Relaxed crystal structures

MnS (Fm-3m), relaxed in HSE06+D3:
{"group": "Fm-3m", "cell": {"a": 5.114}, "sites": [["Mn", "4a", 0, 0, 0], ["S", "4b", 0.5, 0.5, 0.5]]}

Mn2SbBr (R-3m), relaxed in r2SCAN+rVV10:
{"group": "R-3m", "cell": {"a": 4.119, "c": 19.594}, "sites": [["Mn", "6c", 0, 0, 0.2641], ["Sb", "3a", 0, 0, 0], ["Br", "3b", 0, 0, 0.5]]}

MnS (P63/mmc), relaxed in r2SCAN+rVV10:
{"group": "P6_3/mmc", "cell": {"a": 3.62, "c": 11.929}, "sites": [["Mn", "4f", "1/3", "2/3", 0.1242], ["S", "2a", 0, 0, 0], ["S", "2d", "1/3", "2/3", 0.75]]}
